Relaxed structures from a DFT study of Ni substituting for Al at the metastable form of the coincidence interface of NiAl(110) with N-terminated wurtzite AlN(000-1)

They can include metastable forms and reference structures, such as a clean host or a free molecule. Learned potentials proposed many of the starting structures, and made any amorphous part.

A periodic cell (Al97N44Ni55), relaxed in r2SCAN with the first 38 atoms held:
196
Lattice="0 8.0993 0 -11.4542 0 0 0.1889 -0.3385 24.4539" pbc="T T T"
N -10.871 3.323 20.532
N -3.589 7.029 20.545
N -6.723 7.764 20.53
N -9.821 0.411 20.607
N -1.492 1.144 20.635
N -4.625 1.876 20.607
N -7.736 2.589 20.554
N -2.55 4.084 20.575
N -5.661 4.83 20.601
N -8.753 5.549 20.598
N -0.423 6.28 20.581
Al -6.376 1.395 21.144
Al -10.5 5.042 21.148
Al -2.197 5.852 21.076
Al -5.342 6.616 21.146
Al -3.248 0.661 21.201
Al -9.485 2.189 21.177
Al -1.157 2.929 21.226
Al -7.391 4.315 21.241
Al -8.442 7.317 21.246
Al -0.1 -0.074 21.276
Al -4.289 3.638 21.269
Ni -6.408 7.71 23.436
Ni -9.312 3.598 23.514
Ni -3.569 7.716 23.55
Ni -0.73 3.635 23.642
Al -10.753 1.602 23.724
Al -7.868 1.613 23.695
Al -4.984 1.639 23.67
Al -2.144 1.629 23.71
Ni -6.478 3.649 23.66
Ni -3.63 3.664 23.713
Al -7.865 5.667 23.731
Al -5.024 5.658 23.745
Ni -9.245 7.667 23.692
Ni -0.677 7.699 23.726
Al -10.72 5.675 23.776
Al -2.141 5.668 23.79
Al -10.913 3.967 1.215
Al -8.075 3.967 1.217
Al -2.334 3.982 1.245
Al -8.02 8.024 1.218
Al -5.209 8.038 1.174
Al -2.362 8.033 1.227
Ni -9.477 1.923 1.266
Ni -0.915 1.944 1.293
Ni -6.619 1.97 1.256
Ni -3.783 1.976 1.286
Al -5.209 3.981 1.252
Ni -9.461 5.997 1.313
Ni -6.631 5.987 1.321
Ni -3.794 6.012 1.292
Ni -0.895 6.005 1.294
Al -10.909 8.022 1.26
Al -10.936 1.945 3.274
Al -8.05 1.942 3.275
Al -5.187 1.946 3.282
Al -2.346 1.946 3.29
Ni -9.497 3.968 3.252
Ni -6.617 3.973 3.28
Ni -3.76 3.973 3.299
Ni -0.917 3.966 3.274
Al -10.933 5.991 3.3
Al -8.05 5.995 3.316
Al -5.183 6 3.317
Al -2.349 5.998 3.307
Ni -9.485 8.017 3.283
Ni -6.605 8.021 3.255
Ni -3.776 8.028 3.252
Ni -0.921 8.019 3.278
Ni -9.53 1.94 5.257
Ni -6.581 1.939 5.268
Ni -3.745 1.935 5.321
Ni -0.94 1.937 5.3
Al -10.955 3.969 5.306
Al -8.069 3.966 5.266
Al -5.171 3.961 5.322
Ni -9.52 5.999 5.315
Ni -6.582 5.975 5.338
Ni -0.934 6.002 5.326
Al -10.942 8.015 5.301
Al -8.04 8.01 5.281
Al -5.177 8.009 5.327
Al -2.353 8.01 5.329
Al -2.341 3.966 5.36
Ni -3.756 5.978 5.375
Al -8.062 1.925 7.181
Ni -9.481 -0.098 7.304
Ni -6.615 -0.096 7.34
Ni -0.911 -0.075 7.339
Al -10.957 1.934 7.29
Al -5.17 1.971 7.342
Ni -9.491 3.961 7.293
Ni -6.664 3.951 7.257
Al -10.952 5.978 7.334
Al -8.047 5.992 7.278
Ni -3.756 -0.097 7.403
Al -2.343 1.936 7.424
Ni -0.933 3.948 7.409
Ni -3.764 3.965 7.425
Al -5.197 5.945 7.435
Al -2.318 5.983 7.43
Ni -9.423 1.926 9.131
Ni -6.719 1.961 9.145
Ni -9.437 5.954 9.229
Al -10.815 -0.121 9.334
Al -10.844 3.916 9.326
Al -8.048 3.95 9.335
Ni -5.359 4.018 9.335
Al -2.238 -0.083 9.396
Al -8.054 -0.025 9.418
Al -5.259 -0.035 9.385
Al -2.41 3.944 9.446
Ni -6.727 6.046 9.352
Ni -0.781 1.883 9.469
Ni -3.904 1.97 9.486
Ni -0.765 5.918 9.536
Ni -3.787 6.044 9.503
Ni -3.659 -0.015 11.22
Ni -0.813 3.79 11.232
Ni -0.613 -0.071 11.287
Al -10.354 1.956 11.259
Al -5.83 2.105 11.267
Ni -4.09 3.876 11.284
Ni -6.88 4.438 11.302
Al -10.563 5.797 11.342
Al -5.295 6.171 11.341
Ni -8.222 6.639 11.287
Al -2.277 5.946 11.402
Al -2.396 2.008 11.51
N -6.298 1.488 13.022
N -9.586 2.152 12.996
N -3.186 0.778 13.091
N -1.23 2.902 13.1
N -10.553 5.179 13.146
N -8.426 7.318 13.111
N -0.123 -0.037 13.197
N -4.247 3.67 13.248
N -7.394 4.372 13.165
N -5.306 6.597 13.187
N -2.198 5.888 13.277
Al -7.779 2.616 13.576
Al -6.696 7.817 13.615
Al -9.814 0.379 13.659
Al -10.901 3.394 13.661
Al -5.658 4.813 13.748
Al -8.752 5.569 13.693
Al -3.569 7.101 13.732
Al -1.437 1.133 13.794
Al -4.591 1.923 13.751
Al -2.543 4.127 13.77
Al -0.461 6.343 13.796
N -7.756 2.595 15.528
N -9.819 0.401 15.577
N -4.61 1.876 15.632
N -10.869 3.353 15.571
N -5.655 4.822 15.641
N -8.777 5.549 15.602
N -3.573 7.063 15.636
N -6.697 7.786 15.557
N -1.487 1.149 15.657
N -2.521 4.093 15.666
N -0.441 6.3 15.675
Al -0.092 -0.037 16.221
Al -3.237 0.707 16.237
Al -6.375 1.43 16.164
Al -9.483 2.153 16.155
Al -1.148 2.91 16.218
Al -4.279 3.642 16.211
Al -7.408 4.352 16.163
Al -10.509 5.104 16.197
Al -2.197 5.858 16.218
Al -5.334 6.594 16.173
Al -8.438 7.316 16.155
N -0.112 -0.014 18.117
N -3.239 0.73 18.126
N -6.368 1.453 18.071
N -9.488 2.176 18.062
N -1.158 2.92 18.105
N -4.291 3.659 18.107
N -7.408 4.382 18.078
N -10.516 5.122 18.098
N -2.2 5.874 18.12
N -5.336 6.607 18.079
N -8.457 7.336 18.068
Al -6.718 7.792 18.637
Al -9.819 0.427 18.693
Al -1.488 1.169 18.722
Al -4.629 1.909 18.692
Al -7.747 2.631 18.653
Al -10.863 3.36 18.653
Al -2.546 4.103 18.678
Al -5.669 4.846 18.681
Al -8.766 5.579 18.679
Al -0.436 6.319 18.674
Al -3.593 7.062 18.653

A periodic cell (Al97N44Ni55), relaxed in r2SCAN with the first 38 atoms held:
196
Lattice="0 8.0993 0 -11.4542 0 0 0.1889 -0.3385 24.4539" pbc="T T T"
N -10.871 3.323 20.532
N -3.589 7.029 20.545
N -6.723 7.764 20.53
N -9.821 0.411 20.607
N -1.492 1.144 20.635
N -4.625 1.876 20.607
N -7.736 2.589 20.554
N -2.55 4.084 20.575
N -5.661 4.83 20.601
N -8.753 5.549 20.598
N -0.423 6.28 20.581
Al -6.376 1.395 21.144
Al -10.5 5.042 21.148
Al -2.197 5.852 21.076
Al -5.342 6.616 21.146
Al -3.248 0.661 21.201
Al -9.485 2.189 21.177
Al -1.157 2.929 21.226
Al -7.391 4.315 21.241
Al -8.442 7.317 21.246
Al -0.1 -0.074 21.276
Al -4.289 3.638 21.269
Ni -6.408 7.71 23.436
Ni -9.312 3.598 23.514
Ni -3.569 7.716 23.55
Ni -0.73 3.635 23.642
Al -10.753 1.602 23.724
Al -7.868 1.613 23.695
Al -4.984 1.639 23.67
Al -2.144 1.629 23.71
Ni -6.478 3.649 23.66
Ni -3.63 3.664 23.713
Al -7.865 5.667 23.731
Al -5.024 5.658 23.745
Ni -9.245 7.667 23.692
Ni -0.677 7.699 23.726
Al -10.72 5.675 23.776
Al -2.141 5.668 23.79
Al -10.907 3.977 1.213
Al -8.07 3.977 1.219
Al -2.329 3.992 1.243
Al -8.015 8.035 1.217
Al -5.2 8.048 1.179
Al -2.355 8.043 1.231
Ni -9.473 1.932 1.263
Ni -6.613 1.979 1.262
Ni -3.774 1.985 1.293
Ni -0.909 1.954 1.29
Al -5.204 3.991 1.253
Ni -9.457 6.008 1.312
Ni -6.625 5.998 1.321
Ni -3.786 6.022 1.293
Ni -0.889 6.015 1.293
Al -10.906 8.032 1.262
Ni -3.757 -0.046 3.27
Al -10.928 1.969 3.278
Al -8.046 1.97 3.276
Al -5.175 1.969 3.281
Al -2.327 1.97 3.295
Ni -9.493 3.994 3.254
Ni -6.606 3.998 3.284
Ni -3.748 3.996 3.299
Ni -0.903 3.992 3.259
Al -10.926 6.019 3.305
Al -8.047 6.021 3.314
Al -5.171 6.027 3.311
Al -2.327 6.024 3.31
Ni -9.478 8.043 3.28
Ni -6.598 8.046 3.256
Ni -0.913 8.045 3.286
Al -5.165 -0.051 5.336
Al -10.928 -0.045 5.305
Al -8.029 -0.049 5.278
Ni -9.518 1.986 5.265
Ni -6.565 1.984 5.26
Ni -3.727 1.974 5.316
Ni -0.921 1.979 5.319
Al -10.944 4.008 5.305
Al -8.054 4.006 5.269
Al -5.153 4.004 5.322
Al -2.318 4.006 5.346
Ni -9.516 6.032 5.322
Ni -6.574 6.013 5.316
Al -2.319 -0.048 5.365
Ni -3.728 6.026 5.353
Ni -0.912 6.04 5.355
Al -8.035 1.992 7.177
Ni -9.442 -0.038 7.271
Al -10.939 1.954 7.313
Al -5.165 1.982 7.324
Ni -9.494 4.011 7.283
Ni -6.609 4.014 7.289
Al -8.033 6.029 7.267
Ni -6.638 -0.05 7.36
Ni -3.725 -0.031 7.429
Ni -0.85 -0.038 7.403
Al -2.318 1.983 7.428
Ni -3.744 4.009 7.404
Ni -0.91 4.003 7.399
Al -2.309 6.033 7.437
Al -10.925 6.065 7.379
Al -5.17 6.05 7.377
Ni -9.412 2.004 9.104
Ni -6.731 2.012 9.174
Ni -9.418 5.98 9.225
Al -10.838 3.968 9.344
Al -8.1 4.002 9.332
Ni -6.713 6.071 9.327
Ni -10.72 -0.067 9.381
Al -8.141 0.013 9.435
Al -5.264 0.005 9.387
Al -2.19 -0.041 9.407
Al -5.308 4.052 9.354
Ni -0.745 1.94 9.473
Ni -3.873 2.009 9.463
Al -2.358 3.983 9.454
Ni -0.766 5.96 9.531
Ni -3.79 6.083 9.506
Ni -3.654 0.047 11.22
Al -10.335 1.807 11.216
Ni -0.613 -0.049 11.273
Al -5.806 2.006 11.295
Ni -4.052 3.875 11.306
Ni -0.791 3.873 11.255
Ni -6.873 4.439 11.272
Al -10.558 5.968 11.322
Ni -8.177 6.655 11.282
Al -2.276 6.01 11.403
Al -5.321 6.246 11.358
Al -2.331 2.03 11.487
N -6.309 1.467 13.047
N -9.596 2.121 12.965
N -3.219 0.759 13.132
N -1.253 2.889 13.073
N -10.579 5.172 13.088
N -8.446 7.305 13.112
N -0.149 -0.051 13.207
N -7.408 4.352 13.151
N -5.328 6.583 13.212
N -4.277 3.656 13.252
N -2.221 5.881 13.275
Al -7.795 2.599 13.565
Al -10.907 3.375 13.622
Al -6.716 7.801 13.635
Al -9.835 0.366 13.667
Al -5.682 4.8 13.749
Al -8.771 5.548 13.67
Al -3.592 7.092 13.748
Al -1.467 1.116 13.79
Al -4.602 1.909 13.773
Al -2.566 4.118 13.763
Al -0.483 6.326 13.792
N -7.772 2.584 15.523
N -10.881 3.344 15.543
N -9.833 0.39 15.579
N -4.626 1.868 15.649
N -5.672 4.811 15.644
N -8.794 5.537 15.586
N -6.714 7.776 15.57
N -1.5 1.141 15.657
N -2.534 4.082 15.659
N -0.453 6.286 15.671
N -3.586 7.049 15.65
Al -9.497 2.145 16.149
Al -0.107 -0.048 16.217
Al -3.249 0.698 16.24
Al -6.391 1.422 16.168
Al -1.158 2.902 16.21
Al -4.293 3.635 16.214
Al -7.424 4.342 16.157
Al -10.522 5.091 16.189
Al -2.208 5.846 16.219
Al -5.348 6.582 16.178
Al -8.454 7.302 16.155
N -0.12 -0.021 18.115
N -3.245 0.724 18.129
N -6.378 1.448 18.075
N -9.497 2.172 18.058
N -1.163 2.915 18.1
N -4.297 3.656 18.109
N -7.417 4.377 18.075
N -10.523 5.114 18.092
N -2.205 5.867 18.12
N -5.345 6.601 18.084
N -8.466 7.329 18.068
Al -6.727 7.787 18.638
Al -9.827 0.422 18.691
Al -1.494 1.165 18.72
Al -4.636 1.905 18.691
Al -7.756 2.627 18.652
Al -10.87 3.355 18.653
Al -2.551 4.097 18.678
Al -5.677 4.841 18.681
Al -8.774 5.573 18.679
Al -0.441 6.313 18.672
Al -3.599 7.057 18.652

A periodic cell (Al97N44Ni55, net moment 1 μB), relaxed in r2SCAN with the first 38 atoms held:
196
Lattice="0 8.0993 0 -11.4542 0 0 0.1889 -0.3385 24.4539" pbc="T T T"
N -10.871 3.323 20.532
N -3.589 7.029 20.545
N -6.723 7.764 20.53
N -9.821 0.411 20.607
N -1.492 1.144 20.635
N -4.625 1.876 20.607
N -7.736 2.589 20.554
N -2.55 4.084 20.575
N -5.661 4.83 20.601
N -8.753 5.549 20.598
N -0.423 6.28 20.581
Al -6.376 1.395 21.144
Al -10.5 5.042 21.148
Al -2.197 5.852 21.076
Al -5.342 6.616 21.146
Al -3.248 0.661 21.201
Al -9.485 2.189 21.177
Al -1.157 2.929 21.226
Al -7.391 4.315 21.241
Al -8.442 7.317 21.246
Al -0.1 -0.074 21.276
Al -4.289 3.638 21.269
Ni -6.408 7.71 23.436
Ni -9.312 3.598 23.514
Ni -3.569 7.716 23.55
Ni -0.73 3.635 23.642
Al -10.753 1.602 23.724
Al -7.868 1.613 23.695
Al -4.984 1.639 23.67
Al -2.144 1.629 23.71
Ni -6.478 3.649 23.66
Ni -3.63 3.664 23.713
Al -7.865 5.667 23.731
Al -5.024 5.658 23.745
Ni -9.245 7.667 23.692
Ni -0.677 7.699 23.726
Al -10.72 5.675 23.776
Al -2.141 5.668 23.79
Al -10.911 3.971 1.212
Al -8.073 3.97 1.217
Al -2.334 3.985 1.246
Al -8.02 8.028 1.216
Al -5.208 8.042 1.175
Al -2.36 8.037 1.227
Ni -9.476 1.926 1.265
Ni -0.912 1.948 1.29
Ni -6.619 1.973 1.261
Ni -3.782 1.978 1.291
Al -5.21 3.985 1.254
Ni -9.46 6.002 1.312
Ni -6.631 5.99 1.32
Ni -3.793 6.016 1.291
Ni -0.892 6.009 1.293
Al -10.907 8.025 1.259
Ni -9.496 3.979 3.246
Al -10.93 1.955 3.277
Al -8.053 1.954 3.277
Al -5.19 1.955 3.284
Al -2.339 1.956 3.287
Ni -6.62 3.983 3.29
Ni -3.76 3.98 3.304
Ni -0.907 3.975 3.268
Al -10.93 6.002 3.303
Al -8.055 6.005 3.315
Al -5.185 6.01 3.31
Al -2.338 6.007 3.301
Ni -9.484 8.027 3.284
Ni -6.61 8.031 3.252
Ni -3.773 8.039 3.256
Ni -0.914 8.031 3.276
Al -10.934 -0.069 5.307
Al -8.046 -0.073 5.288
Al -5.18 -0.074 5.32
Al -2.342 -0.072 5.326
Ni -9.523 1.956 5.266
Ni -6.592 1.961 5.273
Ni -3.74 1.954 5.312
Ni -0.928 1.953 5.299
Al -10.948 3.982 5.306
Al -8.073 3.981 5.278
Al -5.173 3.979 5.324
Al -2.325 3.982 5.346
Ni -9.519 6.014 5.322
Ni -6.595 5.987 5.322
Ni -3.744 5.995 5.346
Ni -0.926 6.017 5.339
Al -8.067 1.953 7.202
Ni -9.482 -0.086 7.333
Ni -6.632 -0.081 7.34
Ni -0.899 -0.066 7.34
Al -10.95 1.946 7.306
Al -5.171 1.956 7.319
Ni -9.507 3.982 7.304
Ni -6.633 3.981 7.301
Al -10.948 5.997 7.348
Al -8.051 6.002 7.281
Ni -3.737 -0.068 7.39
Al -2.336 1.955 7.411
Ni -3.755 3.984 7.395
Ni -0.921 3.968 7.411
Al -5.182 6.015 7.373
Al -2.32 5.998 7.431
Ni -9.413 1.936 9.149
Ni -6.717 1.987 9.168
Ni -9.448 5.979 9.244
Ni -6.716 6.033 9.327
Al -10.818 -0.058 9.382
Al -2.241 -0.095 9.386
Al -8.041 -0.019 9.435
Al -5.247 -0.023 9.369
Ni -0.854 1.903 9.448
Al -10.85 3.879 9.38
Al -8.111 3.969 9.353
Al -5.314 4.024 9.357
Ni -3.867 1.983 9.472
Al -2.382 3.971 9.45
Ni -0.736 5.921 9.533
Ni -3.811 6.046 9.507
Ni -3.663 0.006 11.214
Ni -0.664 -0.093 11.289
Ni -10.425 1.991 11.252
Al -5.825 2.012 11.3
Ni -0.834 3.82 11.252
Ni -4.056 3.878 11.309
Ni -6.892 4.452 11.287
Ni -8.186 6.641 11.292
Al -10.559 5.839 11.355
Al -2.26 5.969 11.403
Al -5.32 6.232 11.362
Al -2.389 2.012 11.532
N -3.194 0.773 13.105
N -6.295 1.475 13.051
N -9.551 2.165 13.055
N -1.246 2.893 13.079
N -10.562 5.176 13.131
N -8.429 7.304 13.105
N -0.135 -0.05 13.189
N -7.383 4.368 13.164
N -5.312 6.595 13.209
N -4.259 3.663 13.255
N -2.206 5.886 13.28
Al -9.816 0.403 13.616
Al -7.79 2.615 13.588
Al -10.877 3.366 13.623
Al -6.707 7.81 13.636
Al -8.755 5.556 13.69
Al -3.574 7.099 13.743
Al -1.435 1.126 13.793
Al -4.592 1.916 13.773
Al -2.548 4.124 13.773
Al -5.662 4.81 13.759
Al -0.465 6.337 13.802
N -7.747 2.595 15.545
N -9.823 0.391 15.566
N -4.611 1.872 15.647
N -10.88 3.354 15.56
N -8.78 5.542 15.599
N -3.575 7.06 15.645
N -6.703 7.782 15.57
N -1.488 1.146 15.656
N -2.525 4.089 15.666
N -5.656 4.821 15.651
N -0.446 6.295 15.679
Al -9.489 2.149 16.131
Al -0.089 -0.041 16.215
Al -3.235 0.704 16.242
Al -6.379 1.428 16.173
Al -1.147 2.909 16.215
Al -4.282 3.64 16.217
Al -7.41 4.349 16.168
Al -10.514 5.095 16.191
Al -2.199 5.854 16.221
Al -5.338 6.592 16.179
Al -8.45 7.314 16.152
N -0.114 -0.016 18.116
N -3.238 0.728 18.13
N -6.369 1.45 18.079
N -9.491 2.174 18.054
N -1.16 2.918 18.105
N -4.292 3.658 18.112
N -7.409 4.383 18.083
N -10.517 5.12 18.097
N -2.201 5.871 18.122
N -5.337 6.605 18.085
N -8.46 7.334 18.069
Al -7.752 2.629 18.648
Al -10.863 3.357 18.648
Al -6.722 7.789 18.636
Al -9.821 0.427 18.687
Al -1.488 1.168 18.72
Al -4.63 1.907 18.692
Al -2.546 4.1 18.677
Al -5.671 4.844 18.681
Al -8.769 5.578 18.677
Al -0.436 6.317 18.67
Al -3.593 7.06 18.652

A slab (Al97N44Ni55, net moment 6.8 μB), relaxed in r2SCAN with the first 38 atoms held:
196
Lattice="0 8.0993 0 -11.4542 0 0 0 0 35.63" pbc="T T F"
N -9.821 0.411 13.834
N -4.625 1.876 13.835
N -7.736 2.589 13.781
N -10.871 3.323 13.76
N -2.55 4.084 13.802
N -5.661 4.83 13.828
N -8.753 5.549 13.825
N -0.423 6.28 13.809
N -3.589 7.029 13.772
N -6.723 7.764 13.758
N -1.492 1.144 13.863
Al -2.197 5.852 14.303
Al -3.248 0.661 14.429
Al -6.376 1.395 14.372
Al -9.485 2.189 14.405
Al -10.5 5.042 14.375
Al -5.342 6.616 14.374
Al -1.157 2.929 14.454
Al -4.289 3.638 14.496
Al -7.391 4.315 14.469
Al -8.442 7.317 14.474
Al -0.1 8.026 14.504
Ni -9.312 3.598 16.742
Ni -6.408 7.71 16.663
Ni -3.569 7.716 16.778
Al -7.868 1.613 16.922
Al -4.984 1.639 16.898
Al -2.144 1.629 16.937
Ni -6.478 3.649 16.888
Ni -0.73 3.635 16.87
Ni -3.63 3.664 16.94
Ni -9.245 7.667 16.92
Al -10.753 1.602 16.951
Al -10.72 5.675 17.004
Al -7.865 5.667 16.959
Al -5.024 5.658 16.972
Al -2.141 5.668 17.018
Ni -0.677 7.699 16.954
N -6.366 1.45 6.546
N -4.283 3.671 6.54
N -10.532 5.139 6.515
N -0.119 8.079 6.5
N -3.243 0.728 6.624
N -9.49 2.199 6.629
N -1.164 2.924 6.631
N -7.407 4.399 6.618
N -2.197 5.879 6.639
N -5.324 6.611 6.552
N -8.446 7.353 6.626
Al -9.89 0.412 6.948
Al -1.443 1.111 6.947
Al -4.662 1.942 6.921
Al -5.61 4.864 6.918
Al -0.391 6.337 6.904
Al -6.646 7.802 6.928
Al -7.696 2.594 6.961
Al -10.859 3.439 6.965
Al -2.588 4.093 6.973
Al -8.841 5.564 6.952
Al -3.629 7.045 6.976
N -9.813 0.405 8.892
N -1.506 1.153 8.892
N -4.601 1.864 8.894
N -7.754 2.628 8.901
N -10.869 3.333 8.91
N -2.522 4.093 8.911
N -5.671 4.809 8.892
N -8.769 5.562 8.896
N -0.459 6.295 8.902
N -3.558 7.034 8.92
N -6.716 7.764 8.903
Al -3.238 0.702 9.441
Al -6.358 1.428 9.38
Al -9.488 2.158 9.433
Al -1.162 2.898 9.439
Al -4.287 3.633 9.394
Al -7.402 4.382 9.434
Al -10.53 5.114 9.389
Al -2.183 5.85 9.442
Al -5.333 6.575 9.38
Al -8.447 7.32 9.431
Al -0.121 8.058 9.394
N -6.363 1.452 11.326
N -9.49 2.177 11.346
N -4.291 3.659 11.337
N -10.521 5.129 11.338
N -5.331 6.599 11.325
N -8.465 7.338 11.349
N -0.123 8.087 11.344
N -3.239 0.723 11.366
N -1.17 2.917 11.353
N -7.407 4.394 11.354
N -2.197 5.866 11.37
Al -6.712 7.788 11.837
Al -9.833 0.425 11.903
Al -1.493 1.164 11.92
Al -4.625 1.907 11.886
Al -7.742 2.629 11.862
Al -10.872 3.365 11.854
Al -2.551 4.099 11.882
Al -5.661 4.844 11.888
Al -8.776 5.579 11.894
Al -0.437 6.321 11.871
Al -3.59 7.057 11.851
Al -10.717 3.633 18.892
Al -7.886 3.632 18.89
Al -5.025 3.645 18.932
Al -2.144 3.646 18.927
Al -10.716 7.69 18.94
Al -7.836 7.692 18.891
Al -5.022 7.704 18.852
Al -2.167 7.701 18.912
Ni -9.286 1.591 18.952
Ni -6.435 1.635 18.953
Ni -3.594 1.638 18.979
Ni -0.718 1.614 18.977
Ni -9.27 5.665 18.99
Ni -6.448 5.653 18.997
Ni -3.605 5.677 18.971
Ni -0.699 5.671 18.973
Ni -9.295 3.64 20.926
Ni -0.703 3.642 20.938
Ni -6.434 7.693 20.924
Ni -3.592 7.7 20.931
Al -10.724 1.618 20.967
Al -7.869 1.615 20.969
Al -5.018 1.619 20.969
Al -2.145 1.62 20.977
Ni -6.45 3.643 20.968
Ni -3.582 3.645 20.972
Al -10.73 5.666 20.977
Al -7.87 5.668 20.988
Al -5.008 5.672 20.98
Al -2.145 5.671 20.975
Ni -9.286 7.69 20.971
Ni -0.713 7.697 20.961
Ni -9.301 1.609 22.991
Ni -6.445 1.629 22.983
Ni -3.593 1.622 22.981
Ni -0.689 1.61 22.989
Al -10.72 3.644 22.987
Al -7.889 3.641 22.99
Al -5.023 3.643 22.997
Al -2.121 3.644 22.984
Ni -9.31 5.681 22.996
Ni -6.437 5.654 22.981
Ni -3.577 5.66 22.992
Ni -0.701 5.68 23
Al -10.721 7.694 22.998
Al -7.857 7.696 22.998
Al -5.024 7.693 22.989
Al -2.154 7.693 22.983
Al -7.866 1.614 25.002
Al -5.039 1.622 25.019
Al -2.158 1.613 24.951
Al -10.708 1.651 25.039
Ni -3.578 3.644 24.986
Ni -0.681 3.636 25.028
Ni -9.27 3.653 25.046
Al -10.742 5.638 25.034
Al -7.856 5.678 24.974
Al -5.02 5.672 25.003
Al -2.139 5.678 24.997
Ni -3.616 7.696 25.019
Ni -0.675 7.7 25.014
Ni -6.493 3.646 25.05
Ni -9.289 7.692 25.055
Ni -6.458 7.699 25.076
Ni -0.776 1.615 26.924
Ni -9.269 5.699 26.898
Ni -9.27 1.563 26.97
Ni -3.553 1.606 26.968
Ni -6.502 1.66 27.043
Al -4.981 3.646 26.969
Al -2.142 3.661 26.969
Ni -6.454 5.653 26.978
Ni -3.587 5.704 27
Ni -0.712 5.678 27.036
Al -2.138 7.689 26.973
Ni -10.67 3.614 27.095
Al -10.679 7.684 27.112
Al -5.076 7.716 27.108
Al -7.871 7.677 27.202
Al -8.031 3.617 27.252
Al -10.825 1.805 28.82
Ni -6.231 3.695 28.873
Ni -3.543 3.681 28.914
Ni -0.871 3.689 28.89
Al -10.57 5.409 28.887
Ni -7.959 5.472 28.856
Ni -3.519 7.716 28.903
Ni -0.794 7.734 28.888
Al -4.964 1.641 29.022
Al -5.038 5.731 29.059
Al -2.16 5.711 29.147
Al -2.165 1.641 29.155
